Relaxed point defects in Ca4Ni3C3N2 (C2/m)

Each is one defect in a periodic cell, named by the atoms that it adds and removes. Nearby atoms may have rearranged, and its site needn't be the most stable one. Unless it was free, the lattice is the bulk crystal's, which may come from another functional.

One interstitial F atom (C18Ca24FN12Ni18), relaxed in LDA with the lattice free:
73
Lattice="-2.2875 5.4647 -8.3192 2.2911 5.4643 8.3188 6.5521 0.0021 -16.7955" pbc="T T T"
Ca 4.107 5.441 -21.678
N 4.462 3.595 -19.985
N 4.463 7.286 -19.984
Ca 4.353 5.44 -18.168
Ni 1.097 5.442 -16.928
C 6.518 5.44 -16.847
C 6.557 1.797 -16.745
C 6.558 9.083 -16.745
Ni 6.528 10.905 -16.698
Ca 3.106 3.645 -15.358
Ni 5.39 5.44 -15.429
Ca 3.109 7.238 -15.357
Ni 5.474 1.827 -15.307
Ni 5.476 9.056 -15.307
C 4.261 1.831 -14.029
C 4.294 5.44 -14.029
C 4.264 9.052 -14.028
N 3.087 5.441 -13.566
Ca 6.488 3.621 -13.398
Ca 6.49 7.259 -13.398
Ca 0.838 5.442 -13.335
Ca 3.431 3.635 -11.9
Ca 3.433 7.247 -11.9
N 1.068 3.627 -11.626
N 1.071 7.254 -11.625
N 6.716 5.44 -11.444
C 5.557 1.844 -11.211
C 5.559 9.038 -11.212
C 5.526 5.441 -11.034
Ni 4.362 1.863 -9.933
Ni 4.365 9.019 -9.933
Ca 6.727 3.586 -9.792
Ca 1.19 5.438 -9.757
Ni 4.279 5.442 -9.828
Ca 6.73 7.296 -9.793
C 3.33 1.796 -8.48
C 3.331 9.088 -8.482
Ni 3.242 3.618 -8.382
Ni 3.241 7.265 -8.381
C 3.277 5.442 -8.342
Ni 2.251 1.697 -7.054
Ni 2.253 9.19 -7.056
Ca -0.134 3.67 -6.976
Ca 5.411 5.441 -7.011
Ca -0.132 7.212 -6.976
Ni 2.187 5.441 -6.921
C 1.115 1.838 -5.761
C 1.119 9.045 -5.762
C 1.019 5.44 -5.607
N 5.357 3.616 -5.248
N 5.357 7.266 -5.248
N -0.155 5.439 -5.118
N 0.161 2.148 -5.02
Ca 3.08 3.625 -4.995
Ca 3.079 7.258 -4.996
N 0.173 8.726 -5.015
Ca 5.742 5.441 -3.554
Ca 0.181 3.706 -3.289
N 3.47 5.44 -3.255
Ca 0.182 7.168 -3.287
C 2.247 1.774 -2.686
C 2.301 5.438 -2.736
C 2.25 9.101 -2.684
Ca 3.495 3.605 -1.491
Ca 3.499 7.27 -1.492
Ni 1.073 1.765 -1.401
Ni 1.113 5.436 -1.436
Ni 1.076 9.107 -1.4
Ni 0.01 3.617 -0.008
Ni 0.009 7.259 -0.006
Ca 2.201 5.444 1.152
F 1.122 5.436 3.002
Ca 2.441 5.436 4.888
